Relaxed structures from a DFT study of these cases:
- a 2-atom Mn cluster on monolayer MoS2
- a single Mn adatom on monolayer MoS2
- a 3-atom Mn cluster on monolayer MoS2
- a 4-atom Mn cluster on monolayer MoS2
- a 5-atom Mn cluster on monolayer MoS2
- a 6-atom Mn cluster on monolayer MoS2

They can include metastable forms and reference structures, such as a clean host or a free molecule. Learned potentials proposed many of the starting structures, and made any amorphous part.

A slab (MnMo16S32, net moment 5 μB), relaxed in r2SCAN+rVV10:
49
Lattice="12.6896 0 0 6.3448 10.9895 0 0 0 21.6" pbc="T T F"
S 1.583 0.912 1.992
S 4.762 0.912 1.99
S 7.937 0.919 2.005
S 11.099 0.92 2.005
S 3.173 3.66 1.999
S 6.349 3.661 2.003
S 9.519 3.657 2.005
S 12.687 3.661 2.002
S 4.762 6.412 1.999
S 7.934 6.411 1.991
S 11.099 6.41 1.992
S 14.273 6.412 1.999
S 6.347 9.161 1.991
S 9.516 9.157 1.991
S 12.688 9.164 1.99
S 15.863 9.163 2.003
Mo 3.173 0 3.545
Mo 9.511 5.502 3.545
Mo 7.931 8.242 3.546
Mo 11.104 8.243 3.545
Mo 6.348 10.981 3.545
Mo 12.683 10.986 3.545
Mo 9.519 0.002 3.57
Mo 1.584 2.74 3.552
Mo 4.759 2.739 3.551
Mo 7.934 2.748 3.57
Mo 11.103 2.747 3.57
Mo 3.172 5.495 3.551
Mo 6.351 5.499 3.553
Mo 12.683 5.496 3.552
Mo 4.765 8.245 3.553
Mo 14.268 8.247 3.551
S 1.591 0.908 5.105
S 4.753 0.91 5.109
S 9.518 3.647 5.15
S 3.173 3.66 5.103
S 6.331 3.67 5.112
S 12.703 3.671 5.115
S 4.762 6.412 5.105
S 7.929 6.421 5.113
S 11.099 6.419 5.105
S 14.273 6.413 5.103
S 15.861 9.143 5.112
S 6.353 9.151 5.113
S 9.518 9.158 5.098
S 12.682 9.156 5.109
S 7.953 0.928 5.153
S 11.089 0.925 5.15
Mn 9.521 1.837 7.042

A slab (MnMo16S32, net moment 5 μB), relaxed in r2SCAN+rVV10:
49
Lattice="12.6896 0 0 6.3448 10.9895 0 0 0 21.6" pbc="T T F"
S 1.58 0.915 1.991
S 4.759 0.916 1.99
S 7.94 0.91 1.998
S 11.101 0.913 1.996
S 3.172 3.677 1.992
S 6.344 3.674 1.998
S 9.516 3.663 1.989
S 12.685 3.66 1.985
S 4.758 6.433 2.029
S 7.927 6.41 1.996
S 11.099 6.408 1.985
S 14.261 6.402 1.98
S 15.882 9.146 2.029
S 6.336 9.153 2.024
S 9.513 9.153 1.991
S 12.701 9.15 1.992
Mo 3.172 0 3.545
Mo 6.344 0 3.548
Mo 1.586 2.75 3.541
Mo 4.758 2.746 3.548
Mo 7.932 2.748 3.547
Mo 11.103 2.747 3.546
Mo 9.517 5.494 3.546
Mo 12.682 5.49 3.543
Mo 15.823 5.509 3.547
Mo 11.106 8.241 3.541
Mo 14.268 8.202 3.547
Mo 9.529 0.015 3.565
Mo 12.682 0.02 3.558
Mo 6.364 5.498 3.565
Mo 7.944 8.226 3.559
Mo 4.775 8.251 3.607
S 1.597 0.931 5.102
S 4.756 0.914 5.101
S 7.921 0.924 5.105
S 11.105 0.937 5.121
S 3.166 3.664 5.096
S 6.347 3.651 5.105
S 9.52 3.665 5.102
S 12.688 3.662 5.099
S 7.951 6.401 5.121
S 11.102 6.409 5.099
S 14.244 6.392 5.124
S 6.397 9.189 5.143
S 9.536 9.16 5.102
S 12.687 9.151 5.097
S 4.763 6.359 5.162
S 15.82 9.187 5.163
Mn 4.777 8.253 6.763

A slab (MnMo16S32, net moment 5 μB), relaxed in r2SCAN+rVV10:
49
Lattice="12.6896 0 0 6.3448 10.9895 0 0 0 21.6" pbc="T T F"
S 1.601 0.907 2.026
S 4.742 0.906 2.029
S 7.923 0.91 1.993
S 11.113 0.91 1.994
S 3.172 3.667 1.992
S 6.336 3.659 1.994
S 9.517 3.663 1.99
S 12.698 3.659 1.994
S 4.757 6.411 1.987
S 7.93 6.422 1.994
S 11.104 6.42 1.994
S 14.277 6.411 1.987
S 6.341 9.156 1.991
S 9.518 9.175 2.026
S 12.692 9.156 1.992
S 15.862 9.156 1.987
Mo 9.517 0 3.543
Mo 7.931 2.747 3.547
Mo 11.103 2.748 3.547
Mo 6.344 5.495 3.543
Mo 9.518 5.494 3.547
Mo 12.689 5.495 3.543
Mo 15.862 5.498 3.545
Mo 14.278 8.241 3.545
Mo 17.446 8.241 3.545
Mo 1.601 2.769 3.558
Mo 4.744 2.77 3.558
Mo 7.905 8.249 3.557
Mo 11.13 8.244 3.558
Mo 6.338 10.964 3.557
Mo 9.513 10.987 3.605
Mo 12.702 10.965 3.558
S 7.943 0.917 5.103
S 11.093 0.916 5.101
S 3.172 3.691 5.121
S 6.352 3.673 5.103
S 9.517 3.663 5.1
S 12.683 3.672 5.102
S 4.757 6.412 5.099
S 7.926 6.402 5.101
S 11.108 6.4 5.102
S 14.277 6.411 5.1
S 6.321 9.144 5.123
S 12.714 9.144 5.121
S 15.862 9.156 5.099
S 1.543 0.944 5.15
S 4.802 0.94 5.152
S 9.52 9.106 5.15
Mn 9.514 10.988 6.795

A slab (MnMo16S32, net moment 5 μB), relaxed in PBEsol:
49
Lattice="12.5632 0 0 6.2816 10.8801 0 0 0 21.3849" pbc="T T F"
S 3.139 3.639 1.936
S 6.28 3.624 1.947
S 4.707 6.354 1.947
S 7.851 6.352 1.948
S 14.134 6.354 1.95
S 1.585 0.895 1.98
S 4.7 0.895 1.979
S 7.845 0.9 1.964
S 10.999 0.902 1.963
S 9.424 3.622 1.955
S 12.566 3.623 1.952
S 10.995 6.355 1.955
S 6.278 9.071 1.956
S 9.424 9.077 1.979
S 12.559 9.072 1.968
S 15.702 9.069 1.956
Mo 1.595 2.735 3.504
Mo 4.688 2.738 3.501
Mo 7.849 2.719 3.513
Mo 10.997 2.718 3.515
Mo 6.277 5.442 3.501
Mo 9.422 5.441 3.509
Mo 12.567 5.441 3.507
Mo 15.703 5.444 3.508
Mo 7.834 8.16 3.515
Mo 11.003 8.157 3.527
Mo 14.136 8.161 3.517
Mo 17.271 8.161 3.514
Mo 6.284 10.866 3.524
Mo 9.424 10.875 3.549
Mo 12.563 10.874 3.534
Mo 15.704 10.878 3.518
S 4.731 0.948 5.138
S 7.862 0.913 5.08
S 10.99 0.907 5.077
S 3.141 3.64 5.084
S 6.275 3.636 5.06
S 9.422 3.628 5.068
S 12.573 3.631 5.064
S 4.71 6.346 5.066
S 7.843 6.333 5.065
S 10.998 6.328 5.072
S 14.136 6.345 5.069
S 9.412 8.996 5.123
S 6.272 9.059 5.089
S 12.573 9.06 5.092
S 15.705 9.065 5.077
S 1.563 0.929 5.15
Mn 3.136 0.006 6.467

A slab (MnMo16S32, net moment 5 μB), relaxed in rev-vdW-DF2:
49
Lattice="12.6803 0 0 6.3402 10.9815 0 0 0 21.5842" pbc="T T F"
S 1.597 0.907 2
S 4.745 0.907 2
S 7.921 0.911 1.987
S 11.098 0.912 1.986
S 3.17 3.673 1.959
S 6.338 3.658 1.973
S 9.512 3.657 1.981
S 12.683 3.658 1.977
S 4.753 6.412 1.973
S 7.924 6.409 1.974
S 11.097 6.41 1.979
S 14.265 6.412 1.975
S 6.336 9.153 1.978
S 9.511 9.159 2
S 12.679 9.155 1.99
S 15.848 9.153 1.98
Mo 7.922 2.744 3.548
Mo 11.1 2.742 3.55
Mo 1.613 2.762 3.536
Mo 4.73 2.764 3.535
Mo 6.337 5.492 3.538
Mo 9.51 5.492 3.545
Mo 12.683 5.492 3.542
Mo 15.85 5.494 3.542
Mo 7.906 8.235 3.547
Mo 17.432 8.237 3.548
Mo 11.106 8.231 3.557
Mo 14.268 8.236 3.551
Mo 6.339 10.967 3.553
Mo 9.511 10.979 3.576
Mo 12.684 10.976 3.563
Mo 15.851 10.98 3.552
S 7.934 0.919 5.123
S 11.094 0.913 5.12
S 3.17 3.675 5.129
S 6.331 3.668 5.105
S 9.51 3.661 5.112
S 12.692 3.664 5.107
S 4.753 6.405 5.11
S 7.916 6.395 5.11
S 11.101 6.39 5.116
S 14.268 6.404 5.113
S 6.33 9.145 5.13
S 12.69 9.146 5.13
S 15.852 9.149 5.119
S 1.578 0.93 5.19
S 4.774 0.947 5.173
S 9.502 9.093 5.153
Mn 3.153 0.018 6.591

A slab (Mn2Mo16S32, net moment 10 μB), relaxed in r2SCAN+rVV10:
50
Lattice="12.6896 0 0 6.3448 10.9895 0 0 0 21.6" pbc="T T F"
S 1.59 0.916 1.993
S 4.766 0.913 1.997
S 7.93 0.91 2.001
S 11.101 0.915 1.993
S 3.176 3.673 1.996
S 6.343 3.663 1.994
S 9.511 3.664 1.992
S 12.686 3.667 1.99
S 4.755 6.411 2.002
S 7.928 6.403 1.992
S 11.092 6.403 1.993
S 14.273 6.423 2.013
S 12.698 9.15 2.012
S 6.342 9.156 1.993
S 9.518 9.156 1.99
S 15.868 9.16 2.007
Mo 0.001 0.001 3.548
Mo 7.929 2.749 3.549
Mo 11.101 2.748 3.547
Mo 14.276 2.751 3.546
Mo 12.671 5.491 3.548
Mo 7.93 8.24 3.545
Mo 11.09 8.229 3.547
Mo 6.342 0.001 3.562
Mo 9.529 0.005 3.56
Mo 4.758 2.747 3.551
Mo 3.174 5.493 3.561
Mo 6.346 5.492 3.552
Mo 9.508 5.489 3.553
Mo 4.769 8.247 3.56
Mo 14.295 8.256 3.556
Mo 9.52 10.988 3.55
S 1.587 0.919 5.101
S 4.75 0.921 5.11
S 7.933 0.927 5.114
S 11.117 0.926 5.109
S 3.171 3.652 5.108
S 6.345 3.661 5.106
S 9.513 3.659 5.105
S 12.688 3.657 5.104
S 4.769 6.406 5.115
S 7.927 6.411 5.106
S 11.088 6.403 5.111
S 14.263 6.388 5.139
S 6.361 9.164 5.108
S 9.51 9.156 5.105
S 12.658 9.159 5.145
S 15.918 9.189 5.18
Mn 14.358 8.3 6.696
Mn 14.607 8.58 9.348

A slab (Mn2Mo16S32, net moment 8 μB), relaxed in r2SCAN+rVV10:
50
Lattice="12.6896 0 0 6.3448 10.9895 0 0 0 21.6" pbc="T T F"
S 1.607 0.896 2.04
S 4.759 0.902 2.02
S 7.91 0.896 2.04
S 11.103 0.899 2.008
S 9.514 3.646 1.992
S 12.692 3.647 1.992
S 3.15 3.666 1.962
S 6.367 3.666 1.962
S 4.759 6.421 1.961
S 7.938 6.421 1.968
S 11.104 6.419 1.981
S 14.269 6.421 1.968
S 6.344 9.169 1.992
S 9.52 9.166 2.016
S 12.688 9.166 2.015
S 15.863 9.169 1.992
Mo 4.759 2.794 3.508
Mo 6.346 5.503 3.516
Mo 9.517 5.492 3.532
Mo 12.69 5.492 3.532
Mo 15.861 5.503 3.516
Mo 4.759 8.239 3.539
Mo 7.912 8.236 3.539
Mo 14.295 8.236 3.54
Mo 11.104 2.739 3.554
Mo 1.599 2.76 3.556
Mo 7.918 2.759 3.556
Mo 11.104 8.234 3.559
Mo 6.336 10.974 3.571
Mo 9.544 10.976 3.582
Mo 12.663 10.975 3.582
Mo 15.871 10.974 3.571
S 11.103 0.919 5.125
S 3.178 3.699 5.088
S 6.339 3.699 5.088
S 9.517 3.672 5.097
S 12.69 3.673 5.098
S 4.759 6.404 5.077
S 7.921 6.398 5.085
S 11.103 6.381 5.093
S 14.286 6.397 5.085
S 6.332 9.135 5.111
S 15.875 9.136 5.111
S 1.573 0.927 5.163
S 7.943 0.926 5.163
S 9.505 9.069 5.165
S 12.703 9.068 5.166
S 4.759 1.119 5.279
Mn 9.694 10.958 6.589
Mn 12.51 10.956 6.59

A slab (Mn2Mo16S32, net moment 2 μB), relaxed in r2SCAN+rVV10:
50
Lattice="12.6896 0 0 6.3448 10.9895 0 0 0 21.6" pbc="T T F"
S 1.578 0.926 1.978
S 4.758 0.932 1.965
S 7.937 0.929 1.974
S 11.105 0.923 1.988
S 3.171 3.673 1.997
S 6.348 3.675 1.993
S 9.523 3.658 1.999
S 12.69 3.663 2.013
S 4.752 6.396 2.011
S 7.948 6.399 2.019
S 11.127 6.405 2.022
S 6.343 9.143 1.994
S 15.856 9.144 1.994
S 9.493 9.166 1.958
S 12.71 9.173 1.962
S 14.247 6.39 2.051
Mo 3.172 0.005 3.52
Mo 6.345 0.013 3.521
Mo 4.759 2.748 3.542
Mo 7.922 2.746 3.544
Mo 11.101 8.313 3.5
Mo 6.344 10.981 3.54
Mo 15.86 10.987 3.536
Mo 1.605 2.742 3.551
Mo 11.102 2.746 3.559
Mo 12.671 5.445 3.601
Mo 3.179 5.474 3.575
Mo 6.344 5.488 3.566
Mo 9.536 5.466 3.555
Mo 4.756 8.235 3.557
Mo 7.941 8.253 3.555
Mo 14.253 8.268 3.555
S 1.597 0.896 5.089
S 4.759 0.915 5.083
S 7.923 0.91 5.09
S 11.1 0.892 5.094
S 3.189 3.643 5.12
S 6.338 3.65 5.109
S 9.506 3.619 5.145
S 4.762 6.412 5.123
S 7.942 6.408 5.135
S 6.345 9.16 5.104
S 9.52 9.19 5.091
S 12.675 9.199 5.091
S 15.858 9.167 5.102
S 12.707 3.543 5.193
S 14.281 6.427 5.174
S 11.091 6.562 5.222
Mn 12.53 5.451 6.562
Mn 9.763 5.456 6.868

A slab (Mn2Mo16S32, net moment 2 μB), relaxed in r2SCAN+rVV10:
50
Lattice="12.6896 0 0 6.3448 10.9895 0 0 0 21.6" pbc="T T F"
S 1.586 0.917 1.988
S 4.79 0.898 2.019
S 7.93 0.898 2.047
S 11.075 0.899 2.02
S 3.171 3.663 1.988
S 6.338 3.658 1.973
S 9.524 3.656 1.972
S 12.692 3.662 1.987
S 4.749 6.407 1.973
S 7.93 6.411 1.956
S 11.113 6.408 1.972
S 14.277 6.443 2.02
S 6.343 9.168 1.973
S 9.518 9.167 1.972
S 12.704 9.168 2.048
S 15.847 9.167 2.048
Mo 3.169 -0.001 3.545
Mo 1.586 2.747 3.547
Mo 4.758 2.751 3.545
Mo 7.931 2.777 3.53
Mo 11.104 2.752 3.545
Mo 3.176 5.491 3.547
Mo 6.346 5.495 3.52
Mo 9.516 5.496 3.518
Mo 12.686 5.492 3.545
Mo 4.784 8.227 3.53
Mo 7.931 8.241 3.52
Mo 11.078 8.227 3.53
Mo 6.349 10.988 3.547
Mo 14.275 8.248 3.611
Mo 12.696 10.986 3.612
Mo 15.856 10.987 3.61
S 1.588 0.916 5.102
S 4.736 0.929 5.12
S 11.125 0.929 5.119
S 3.173 3.662 5.102
S 6.341 3.687 5.088
S 9.521 3.688 5.088
S 12.69 3.663 5.102
S 4.778 6.396 5.089
S 7.932 6.41 5.072
S 11.084 6.395 5.088
S 14.275 6.385 5.119
S 6.367 9.148 5.089
S 9.495 9.15 5.088
S 7.933 1.039 5.213
S 12.584 9.095 5.213
S 15.968 9.097 5.214
Mn 14.274 10.075 6.217
Mn 14.266 10.081 8.653

A slab (Mn2Mo16S32, net moment 2 μB), relaxed in r2SCAN+rVV10:
50
Lattice="12.6896 0 0 6.3448 10.9895 0 0 0 21.6" pbc="T T F"
S 1.597 0.91 1.915
S 11.067 0.925 1.894
S 3.21 3.676 1.908
S 9.5 3.672 1.948
S 12.665 3.688 1.894
S 4.761 6.409 1.948
S 6.352 9.119 1.905
S 4.742 0.91 1.988
S 7.922 0.908 1.965
S 6.342 3.661 1.959
S 7.93 6.412 1.957
S 11.107 6.423 1.963
S 14.273 6.416 1.957
S 9.514 9.178 1.986
S 12.686 9.161 1.971
S 15.856 9.159 1.957
Mo 12.669 0.002 3.4
Mo 14.262 2.763 3.403
Mo 3.121 0.03 3.527
Mo 9.526 0.003 3.506
Mo 7.927 2.746 3.513
Mo 11.107 2.745 3.469
Mo 4.75 2.759 3.515
Mo 3.172 5.49 3.497
Mo 6.343 5.495 3.51
Mo 9.516 5.498 3.512
Mo 12.691 5.484 3.504
Mo 4.762 8.244 3.496
Mo 7.916 8.242 3.512
Mo 11.112 8.244 3.526
Mo 14.277 8.241 3.522
Mo 12.693 10.981 3.529
S 11.183 0.928 5.039
S 3.125 3.625 5.03
S 12.718 3.593 5.04
S 9.532 3.656 5.049
S 6.355 9.219 5.027
S 4.754 0.94 5.083
S 7.949 0.917 5.072
S 6.345 3.672 5.067
S 4.754 6.414 5.059
S 7.924 6.406 5.065
S 11.111 6.395 5.069
S 14.281 6.397 5.059
S 9.494 9.147 5.08
S 12.697 9.152 5.086
S 15.877 9.16 5.061
Mn 1.134 1.171 5.543
Mn 9.649 10.91 6.711
S 1.634 0.891 7.719

A slab (Mn2Mo16S32, net moment 6 μB), relaxed in PBEsol:
50
Lattice="12.5632 0 0 6.2816 10.8801 0 0 0 21.3849" pbc="T T F"
S 3.116 3.636 1.933
S 6.307 3.636 1.933
S 10.993 6.332 1.936
S 4.711 6.359 1.94
S 7.859 6.355 1.943
S 14.126 6.355 1.943
S 1.581 0.894 1.985
S 4.711 0.91 1.968
S 7.841 0.894 1.985
S 10.993 0.892 1.969
S 9.422 3.607 1.957
S 12.564 3.607 1.957
S 6.278 9.071 1.96
S 9.423 9.068 1.962
S 12.562 9.068 1.962
S 15.708 9.071 1.96
Mo 1.581 2.723 3.522
Mo 7.842 2.723 3.522
Mo 10.993 2.708 3.521
Mo 4.711 2.772 3.486
Mo 6.285 5.449 3.496
Mo 9.423 5.432 3.502
Mo 12.563 5.432 3.502
Mo 15.701 5.449 3.496
Mo 10.993 8.144 3.497
Mo 4.711 8.158 3.52
Mo 7.84 8.164 3.514
Mo 14.146 8.164 3.514
Mo 6.279 10.863 3.532
Mo 9.443 10.868 3.511
Mo 12.543 10.868 3.511
Mo 15.706 10.863 3.532
S 1.572 0.901 5.133
S 7.85 0.901 5.133
S 10.993 0.901 5.088
S 9.422 3.628 5.071
S 12.564 3.628 5.071
S 3.14 3.655 5.063
S 6.283 3.656 5.063
S 4.711 6.341 5.061
S 7.85 6.341 5.059
S 10.993 6.324 5.054
S 14.135 6.341 5.059
S 9.441 8.996 5.134
S 12.545 8.997 5.134
S 6.281 9.055 5.087
S 15.705 9.055 5.087
S 4.711 1.123 5.194
Mn 9.616 10.851 6.27
Mn 12.37 10.851 6.271

A slab (Mn2Mo16S32, net moment 6 μB), relaxed in rev-vdW-DF2:
50
Lattice="12.6803 0 0 6.3402 10.9815 0 0 0 21.5842" pbc="T T F"
S 1.597 0.904 2.009
S 4.755 0.918 1.998
S 7.914 0.904 2.009
S 11.095 0.901 1.989
S 9.509 3.642 1.98
S 12.682 3.642 1.98
S 3.148 3.668 1.958
S 6.362 3.668 1.958
S 4.755 6.416 1.961
S 7.932 6.414 1.965
S 11.095 6.394 1.961
S 14.258 6.414 1.965
S 6.338 9.156 1.98
S 9.513 9.152 1.988
S 12.678 9.152 1.987
S 15.853 9.156 1.979
Mo 4.755 2.797 3.524
Mo 6.343 5.499 3.527
Mo 9.511 5.483 3.534
Mo 12.68 5.483 3.534
Mo 15.848 5.499 3.527
Mo 4.755 8.234 3.548
Mo 7.912 8.239 3.545
Mo 11.095 8.22 3.533
Mo 14.279 8.239 3.545
Mo 9.529 10.968 3.547
Mo 12.662 10.968 3.547
Mo 1.596 2.75 3.555
Mo 7.914 2.75 3.555
Mo 11.095 2.733 3.552
Mo 6.336 10.965 3.561
Mo 15.855 10.965 3.56
S 11.095 0.91 5.127
S 3.168 3.693 5.106
S 6.343 3.692 5.107
S 9.51 3.662 5.112
S 12.681 3.662 5.111
S 4.755 6.402 5.101
S 7.923 6.399 5.1
S 11.095 6.382 5.098
S 14.268 6.4 5.1
S 6.336 9.14 5.126
S 15.855 9.14 5.126
S 1.583 0.91 5.175
S 7.927 0.91 5.175
S 9.524 9.078 5.179
S 12.667 9.079 5.179
S 4.755 1.125 5.251
Mn 9.704 10.948 6.352
Mn 12.488 10.949 6.352

A slab (Mn2Mo16S32, net moment 2 μB), relaxed in PBEsol:
50
Lattice="12.5632 0 0 6.2816 10.8801 0 0 0 21.3849" pbc="T T F"
S 1.57 0.906 1.947
S 3.141 3.627 1.947
S 6.275 3.617 1.93
S 9.43 3.617 1.931
S 12.563 3.627 1.947
S 4.699 6.345 1.931
S 7.852 6.346 1.91
S 11.005 6.345 1.931
S 6.277 9.078 1.931
S 9.427 9.078 1.93
S 4.744 0.888 1.983
S 7.852 0.878 2.017
S 10.96 0.888 1.984
S 14.133 6.385 1.984
S 12.588 9.081 2.017
S 15.68 9.081 2.018
Mo 1.571 2.72 3.506
Mo 4.711 2.724 3.508
Mo 7.852 2.748 3.494
Mo 10.993 2.724 3.509
Mo 3.145 5.438 3.509
Mo 6.283 5.441 3.477
Mo 9.421 5.441 3.477
Mo 12.559 5.438 3.509
Mo 4.735 8.146 3.494
Mo 10.969 8.146 3.494
Mo 7.852 8.158 3.477
Mo 6.285 10.878 3.509
Mo 9.418 10.878 3.508
Mo 14.133 8.165 3.589
Mo 12.568 10.877 3.588
Mo 15.699 10.877 3.589
S 7.852 6.347 5.032
S 1.57 0.909 5.066
S 4.682 0.923 5.088
S 11.022 0.923 5.09
S 3.139 3.626 5.066
S 12.565 3.626 5.066
S 6.278 3.655 5.053
S 9.426 3.655 5.053
S 4.734 6.329 5.053
S 10.97 6.329 5.053
S 14.134 6.314 5.09
S 6.308 9.056 5.053
S 9.396 9.056 5.053
S 7.852 1.049 5.19
S 12.439 8.996 5.19
S 15.827 8.995 5.191
Mn 14.133 9.974 6.037
Mn 14.133 9.976 8.29

A slab (Mn2Mo16S32, net moment 2 μB), relaxed in rev-vdW-DF2:
50
Lattice="12.6803 0 0 6.3402 10.9815 0 0 0 21.5842" pbc="T T F"
S 7.926 6.406 1.935
S 1.584 0.916 1.975
S 4.785 0.898 2.007
S 7.926 0.892 2.035
S 11.066 0.898 2.009
S 3.169 3.66 1.974
S 6.332 3.652 1.954
S 9.52 3.652 1.955
S 12.681 3.66 1.975
S 4.743 6.402 1.954
S 11.107 6.402 1.955
S 14.265 6.44 2.009
S 6.337 9.164 1.954
S 9.513 9.163 1.954
S 12.7 9.162 2.035
S 15.83 9.163 2.036
Mo 1.585 2.745 3.543
Mo 4.755 2.749 3.543
Mo 11.096 2.749 3.546
Mo 7.925 2.776 3.523
Mo 3.173 5.489 3.545
Mo 6.342 5.491 3.51
Mo 9.509 5.491 3.511
Mo 12.677 5.489 3.545
Mo 4.782 8.221 3.523
Mo 7.925 8.234 3.51
Mo 11.069 8.221 3.523
Mo 6.343 10.98 3.545
Mo 9.507 10.979 3.544
Mo 14.265 8.241 3.616
Mo 12.685 10.979 3.615
Mo 15.846 10.979 3.616
S 1.586 0.916 5.112
S 4.732 0.928 5.133
S 11.117 0.927 5.138
S 3.17 3.66 5.112
S 6.337 3.688 5.095
S 9.512 3.688 5.096
S 12.682 3.66 5.113
S 4.779 6.389 5.095
S 7.925 6.406 5.074
S 11.072 6.39 5.095
S 14.266 6.381 5.137
S 6.366 9.139 5.095
S 9.485 9.14 5.095
S 7.924 1.052 5.224
S 12.562 9.084 5.223
S 15.968 9.083 5.223
Mn 14.265 10.067 6.127
Mn 14.26 10.073 8.413

A slab (Mn3Mo16S32, net moment 15 μB), relaxed in r2SCAN+rVV10:
51
Lattice="12.6896 0 0 6.3448 10.9895 0 0 0 21.6" pbc="T T F"
S 1.584 0.898 1.983
S 4.762 0.898 1.982
S 7.928 0.917 2.001
S 11.103 0.916 1.999
S 3.175 3.665 1.989
S 6.363 3.671 1.985
S 9.517 3.658 2.001
S 12.673 3.67 1.983
S 4.774 6.422 1.985
S 7.927 6.409 2.007
S 11.109 6.41 2.006
S 14.262 6.422 1.983
S 6.34 9.161 2.001
S 9.519 9.163 2.006
S 12.699 9.163 2.005
S 15.862 9.155 2.001
Mo 4.794 2.723 3.517
Mo 14.239 2.727 3.515
Mo 15.859 5.538 3.518
Mo 3.174 0.021 3.551
Mo 6.346 0.004 3.56
Mo 12.684 0 3.556
Mo 7.932 2.742 3.557
Mo 11.101 2.742 3.556
Mo 6.327 5.484 3.552
Mo 9.518 5.488 3.557
Mo 12.708 5.486 3.55
Mo 7.925 8.246 3.558
Mo 11.11 8.246 3.559
Mo 14.28 8.242 3.56
Mo 17.444 8.246 3.557
Mo 15.859 10.988 3.553
S 1.581 0.922 5.139
S 4.761 0.923 5.143
S 7.938 0.911 5.117
S 11.095 0.911 5.113
S 3.174 3.663 5.11
S 6.344 3.655 5.141
S 9.518 3.661 5.114
S 12.692 3.655 5.139
S 4.751 6.414 5.141
S 7.929 6.409 5.105
S 11.107 6.409 5.105
S 14.282 6.409 5.144
S 6.343 9.16 5.114
S 9.518 9.162 5.106
S 12.69 9.158 5.118
S 15.861 9.167 5.117
Mn 1.747 2.842 6.876
Mn 4.593 2.847 6.882
Mn 3.175 5.303 6.877

A slab (Mn3Mo16S32, net moment 3 μB), relaxed in r2SCAN+rVV10:
51
Lattice="12.6896 0 0 6.3448 10.9895 0 0 0 21.6" pbc="T T F"
S 1.591 0.921 2.004
S 4.761 0.917 2.006
S 7.918 0.915 1.976
S 11.115 0.913 1.972
S 3.171 3.681 2.024
S 6.338 3.652 1.976
S 9.517 3.663 1.963
S 12.701 3.65 1.976
S 4.756 6.401 1.999
S 7.935 6.422 1.972
S 11.098 6.427 1.976
S 14.272 6.408 2.017
S 12.704 9.148 2.024
S 6.342 9.156 1.992
S 9.524 9.159 2.004
S 15.852 9.16 1.999
Mo 9.517 0.035 3.527
Mo 11.102 2.748 3.525
Mo 7.936 2.75 3.529
Mo 6.375 5.477 3.528
Mo 9.517 5.493 3.525
Mo 12.655 5.475 3.532
Mo 17.446 8.241 3.526
Mo 3.175 0.002 3.563
Mo 6.355 0.011 3.561
Mo 12.687 0.004 3.552
Mo 4.773 2.75 3.561
Mo 14.262 2.752 3.562
Mo 15.859 5.518 3.559
Mo 7.933 8.238 3.552
Mo 11.101 8.228 3.562
Mo 14.294 8.228 3.559
S 1.582 0.915 5.113
S 4.761 0.918 5.118
S 7.942 0.94 5.1
S 11.102 0.938 5.093
S 3.175 3.669 5.145
S 6.371 3.661 5.1
S 9.52 3.665 5.081
S 12.661 3.651 5.104
S 7.95 6.399 5.093
S 11.079 6.392 5.104
S 6.336 9.153 5.12
S 9.514 9.155 5.113
S 12.696 9.158 5.145
S 4.851 6.388 5.158
S 15.889 9.249 5.157
S 14.127 6.325 5.313
Mn 15.844 5.674 6.669
Mn 14.422 8.137 6.669
Mn 17.137 8.062 6.88

A slab (Mn3Mo16S32, net moment 3 μB), relaxed in r2SCAN+rVV10:
51
Lattice="12.6896 0 0 6.3448 10.9895 0 0 0 21.6" pbc="T T F"
S 1.57 0.907 2.025
S 4.759 0.911 2.007
S 7.947 0.907 2.025
S 11.103 0.918 2.021
S 3.17 3.656 2.003
S 6.347 3.656 2.003
S 9.501 3.66 1.975
S 12.706 3.66 1.975
S 4.758 6.414 1.988
S 7.924 6.404 1.971
S 11.103 6.409 1.962
S 14.283 6.404 1.971
S 6.352 9.166 2.003
S 9.52 9.169 1.977
S 12.687 9.169 1.977
S 15.855 9.166 2.003
Mo 11.103 2.788 3.532
Mo 6.348 5.496 3.549
Mo 9.518 5.496 3.524
Mo 12.689 5.496 3.524
Mo 15.859 5.496 3.549
Mo 4.759 8.242 3.526
Mo 7.961 8.225 3.53
Mo 11.103 8.237 3.526
Mo 14.246 8.225 3.53
Mo 4.759 2.744 3.562
Mo 7.943 2.758 3.56
Mo 14.264 2.758 3.56
Mo 9.523 10.975 3.562
Mo 12.684 10.975 3.562
Mo 15.882 10.982 3.562
Mo 19.014 10.982 3.562
S 1.587 0.913 5.145
S 4.758 0.913 5.118
S 7.93 0.913 5.145
S 3.17 3.669 5.111
S 6.347 3.669 5.111
S 9.521 3.694 5.103
S 12.686 3.694 5.103
S 4.759 6.418 5.117
S 7.949 6.398 5.093
S 11.104 6.409 5.079
S 14.257 6.399 5.093
S 9.535 9.136 5.101
S 12.672 9.136 5.101
S 6.405 9.088 5.159
S 15.802 9.088 5.159
S 11.103 1.091 5.318
Mn 16.005 10.931 6.662
Mn 18.891 10.931 6.661
Mn 17.448 8.649 6.924
